Relaxed point defects in Mo3Mg2O8 (P63mc)

Each is one defect in a periodic cell, named by the atoms that it adds and removes. Nearby atoms may have rearranged, and its site needn't be the most stable one. Unless it was free, the lattice is the bulk crystal's, which may come from another functional.

Mo in place of one Mg atom (Mg11Mo19O48, charge +3, atomic moments summing to 0.9 μB), loosely relaxed in r2SCAN:
78
Lattice="0 0 9.9236 8.6306 4.9829 0 0 9.9658 0" pbc="T T T"
Mg 2.876 1.666 0.116
Mg 0.003 6.642 0.116
Mg 5.758 6.647 0.119
O 1.451 0.858 1.336
O 2.861 3.304 1.334
O 1.413 5.809 1.334
O 4.319 5.816 1.294
O 7.182 5.836 1.334
O 0.001 8.3 1.297
O 5.768 8.286 1.334
O 4.311 10.801 1.296
O 7.222 10.793 1.336
O 2.875 8.306 1.426
O 5.754 13.286 1.426
O 8.63 8.305 1.476
Mo 1.655 4.278 2.466
Mo 4.15 4.269 2.472
Mo 2.894 6.442 2.472
Mo 8.629 6.397 2.463
Mo 1.255 9.224 2.472
Mo 4.479 9.253 2.475
Mo 6.977 9.258 2.464
Mo 5.738 11.424 2.472
Mo 7.375 14.202 2.475
O 4.429 2.557 3.621
O 5.754 4.852 3.62
O 1.551 7.54 3.62
O 4.201 7.541 3.62
O 2.876 9.838 3.621
O 7.081 12.521 3.621
O 1.297 2.571 3.774
O 7.323 7.55 3.754
O 8.629 9.802 3.777
O 2.899 4.995 3.892
O -0.001 9.944 3.891
O 5.734 9.977 3.892
Mg 5.693 6.61 4.435
Mg 0.001 6.707 4.44
Mg 2.932 11.597 4.439
Mg 2.874 8.308 5.057
Mo 8.62 8.298 5.137
Mg 5.756 13.285 5.057
O 0.02 1.721 6.238
O 1.412 4.14 6.224
O 7.253 9.126 6.239
O 4.327 4.142 6.28
O 7.178 4.155 6.275
O 2.874 6.659 6.281
O 1.448 9.139 6.279
O 4.309 9.123 6.275
O 5.76 11.634 6.28
O 5.759 6.646 6.393
O 2.88 11.621 6.395
O 8.627 11.635 6.395
Mo 2.902 3.508 7.444
Mo 1.611 5.743 7.445
Mo 4.134 5.709 7.425
Mo 4.5 10.687 7.427
Mo 8.628 13.505 7.428
Mo 7.343 5.691 7.455
Mo 5.723 8.496 7.453
Mo 1.287 10.679 7.46
Mo 7.016 10.724 7.459
O 1.531 2.443 8.547
O 0.005 5.09 8.549
O 7.109 7.427 8.534
O 4.197 2.442 8.587
O 5.776 5.114 8.595
O 1.336 7.398 8.588
O 4.439 7.429 8.595
O 2.858 10.094 8.593
O 7.294 12.379 8.592
O 2.861 4.974 8.839
O 0 0.012 8.854
O 5.763 9.961 8.852
Mg 0.004 3.325 9.422
Mg 5.753 3.321 9.403
Mg 2.876 8.305 9.403

Mo in place of one Mg atom (Mg11Mo19O48, charge +1, atomic moments summing to 2.8 μB), loosely relaxed in r2SCAN:
78
Lattice="0 0 9.9236 8.6306 4.9829 0 0 9.9658 0" pbc="T T T"
Mg 2.879 1.662 0.102
Mg 0.002 6.646 0.102
Mg 5.755 6.645 0.102
O 1.453 0.838 1.318
O 2.879 3.309 1.317
O 1.428 5.822 1.317
O 4.328 5.821 1.308
O 7.18 5.82 1.318
O 0.001 8.293 1.309
O 5.753 8.292 1.318
O 4.305 10.804 1.309
O 7.207 10.806 1.318
O 0 3.322 1.438
O 5.755 3.322 1.426
O 2.877 8.306 1.425
Mo 0.001 1.425 2.45
Mo 6.989 9.254 2.449
Mo 1.642 4.27 2.451
Mo 4.146 4.266 2.474
Mo 2.89 6.442 2.474
Mo 1.258 9.228 2.474
Mo 4.483 9.247 2.476
Mo 5.744 11.424 2.474
Mo 7.373 14.209 2.477
O 4.427 2.556 3.627
O 5.754 4.856 3.628
O 1.549 7.538 3.627
O 4.205 7.539 3.628
O 2.876 9.839 3.628
O 7.082 12.521 3.628
O 1.336 2.552 3.659
O 0.001 4.864 3.659
O 7.295 7.535 3.659
O 2.882 4.986 3.886
O 0.001 9.961 3.887
O 5.749 9.969 3.887
Mg 5.719 6.624 4.444
Mg 0 6.684 4.443
Mg 2.912 11.608 4.443
Mo 0 3.322 5.098
Mg 5.753 3.322 5.078
Mg 2.876 8.305 5.078
O 0.001 1.69 6.295
O 1.414 4.139 6.293
O 7.184 4.148 6.275
O 4.323 4.15 6.275
O 2.879 6.653 6.275
O 1.446 9.132 6.276
O 4.307 9.132 6.275
O 7.218 9.121 6.295
O 5.753 11.636 6.276
O 2.876 1.663 6.394
O 0 6.643 6.394
O 5.757 6.646 6.395
Mo 4.134 5.71 7.438
Mo -0.001 8.519 7.437
Mo 4.499 10.69 7.437
Mo 2.892 3.524 7.457
Mo 1.621 5.726 7.457
Mo 7.361 5.699 7.458
Mo 5.738 8.509 7.458
Mo 1.273 10.684 7.46
Mo 7.01 10.709 7.46
O 1.548 2.431 8.603
O 4.207 2.435 8.6
O 0.002 5.109 8.603
O 5.76 5.109 8.602
O 1.335 7.41 8.599
O 4.427 7.418 8.602
O 7.085 7.413 8.601
O 2.873 10.091 8.601
O 7.298 12.392 8.601
O 2.884 4.987 8.862
O 0.002 9.961 8.865
O 5.749 9.97 8.865
Mg 0.001 3.323 9.396
Mg 5.755 3.324 9.393
Mg 2.878 8.306 9.393
